Relaxed point defects in Li4ZrHfO6 (C2)

Each is one defect in a periodic cell, named by the atoms that it adds and removes. Nearby atoms may have rearranged, and its site needn't be the most stable one. Unless it was free, the lattice is the bulk crystal's, which may come from another functional.

One O vacancy (Hf8Li32O47Zr8), relaxed in HSE06:
95
Lattice="3.3091 -8.9696 4.9724 6.6182 0 9.9449 -0.8823 -8.9696 14.9245" pbc="T T T"
O 0.693 -0.677 1.306
O -0.162 -2.232 3.727
O 2.366 -3.84 3.781
Zr 3.27 -8.16 4.955
Zr 0.67 -3.668 4.985
O 1.491 -2.246 6.22
O 1.272 -5.176 6.315
O 4.009 -0.66 6.277
Hf 4.921 -5.323 7.426
Li 2.334 -3.814 7.404
Li 2.196 -6.636 7.454
O 3.216 -5.143 8.632
O 3.134 -2.231 8.704
O 2.921 -8.286 8.796
O 5.671 -3.83 8.772
Li 3.945 -9.641 9.917
Zr 1.173 -8.164 9.931
Zr 6.577 -8.147 9.921
Li 3.837 -6.813 9.946
Li 1.302 -5.145 9.865
Zr 3.957 -3.679 9.949
O 4.878 -8.304 11.114
O 2.031 -6.717 11.164
O 4.774 -2.247 11.21
O 1.883 -9.651 11.273
O 4.577 -5.177 11.282
Li 2.975 -8.311 12.337
Li 2.912 -11.124 12.447
Hf 5.616 -9.784 12.445
Li 5.522 -6.642 12.399
Hf 2.835 -5.294 12.426
Hf 8.239 -5.319 12.417
Li 5.651 -3.815 12.368
O 3.879 -9.671 13.573
O 3.694 -6.756 13.62
O 6.536 -5.161 13.603
O 3.532 -12.783 13.758
O 0.825 -8.302 13.768
O 6.243 -8.298 13.768
Li 1.767 -6.869 14.835
Li 4.706 -5.159 14.779
Zr 1.842 -12.645 14.948
Li 4.552 -11.308 14.933
Li 7.218 -9.65 14.927
Zr 4.487 -8.16 14.906
Li 7.19 -6.822 14.911
Li 1.715 -9.664 15.002
O 5.53 -12.759 16.088
O 2.774 -8.325 16.087
O 8.191 -8.305 16.098
O 5.355 -6.728 16.141
O 2.635 -11.22 16.199
O 5.195 -9.657 16.25
O 2.47 -14.15 16.263
Li 6.255 -8.302 17.332
Li 3.446 -15.603 17.368
Li 0.793 -11.114 17.431
Li 6.241 -11.106 17.369
Hf 3.495 -9.797 17.427
Hf 8.921 -9.784 17.423
Hf 6.142 -5.282 17.388
Li 3.341 -12.776 17.527
O 7.18 -9.667 18.546
O 1.734 -9.629 18.549
O 4.44 -14.134 18.583
O 6.988 -6.73 18.622
O 4.196 -11.215 18.718
O 4.135 -8.293 18.735
O 6.854 -12.821 18.771
Li 2.565 -14.138 19.793
Zr 5.166 -12.63 19.915
Li 2.487 -11.31 19.921
Li 7.871 -11.325 19.937
Li 5.104 -6.815 19.873
Li 4.979 -9.641 20.008
O 8.86 -12.762 21.033
O 3.28 -15.707 21.108
O 3.378 -12.791 21.07
O 6.081 -8.31 21.073
O 5.957 -11.227 21.175
Li 4.216 -17.257 22.252
Li 6.812 -15.663 22.435
Li 4.113 -11.152 22.411
Hf 6.81 -9.786 22.398
Li 6.609 -12.748 22.577
O 5.059 -9.656 23.535
O 4.952 -15.682 23.556
O 7.744 -14.137 23.555
O 7.583 -11.215 23.662
Li 5.825 -14.144 24.774
Li 5.763 -11.293 24.899
O 6.696 -12.791 26.038
O 6.549 -15.696 26.089
Li 7.46 -17.271 27.289
O 8.204 -15.709 28.572
